Relaxed crystal structures

BaCu (R-3m), relaxed in r2SCAN:
{"group": "R-3m", "cell": {"a": 4.459, "c": 24.986}, "sites": [["Ba", "6c", 0, 0, 0.0827], ["Cu", "6c", 0, 0, 0.3332]]}

RbCu6Sb2 (R-3m), relaxed in r2SCAN:
{"group": "R-3m", "cell": {"a": 4.947, "c": 27.257}, "sites": [["Rb", "3a", 0, 0, 0], ["Cu", "18h", 0.1656, 0.8344, 0.1294], ["Sb", "6c", 0, 0, 0.2407]]}

KCu4Ge2 (R-3m), relaxed in r2SCAN:
{"group": "R-3m", "cell": {"a": 4.048, "c": 26.689}, "sites": [["K", "3a", 0, 0, 0], ["Cu", "6c", 0, 0, 0.1476], ["Cu", "6c", 0, 0, 0.453], ["Ge", "6c", 0, 0, 0.2413]]}

KCu4Sn2 (R-3m), relaxed in r2SCAN:
{"group": "R-3m", "cell": {"a": 4.136, "c": 29.543}, "sites": [["K", "3a", 0, 0, 0], ["Cu", "6c", 0, 0, 0.1509], ["Cu", "6c", 0, 0, 0.4597], ["Sn", "6c", 0, 0, 0.2424]]}

RbCu4Sn2 (R-3m), relaxed in r2SCAN:
{"group": "R-3m", "cell": {"a": 4.147, "c": 30.475}, "sites": [["Rb", "3a", 0, 0, 0], ["Cu", "6c", 0, 0, 0.1512], ["Cu", "6c", 0, 0, 0.461], ["Sn", "6c", 0, 0, 0.2399]]}

KNi2Cu2Sn2 (R-3m), relaxed in r2SCAN:
{"group": "R-3m", "cell": {"a": 4.098, "c": 28.803}, "sites": [["K", "3a", 0, 0, 0], ["Cu", "6c", 0, 0, 0.1504], ["Ni", "6c", 0, 0, 0.4597], ["Sn", "6c", 0, 0, 0.2418]]}

KScCu2Sn2 (R-3m), relaxed in r2SCAN:
{"group": "R-3m", "cell": {"a": 4.481, "c": 26.113}, "sites": [["K", "3a", 0, 0, 0], ["Sc", "3b", 0, 0, 0.5], ["Cu", "6c", 0, 0, 0.1238], ["Sn", "6c", 0, 0, 0.2296]]}
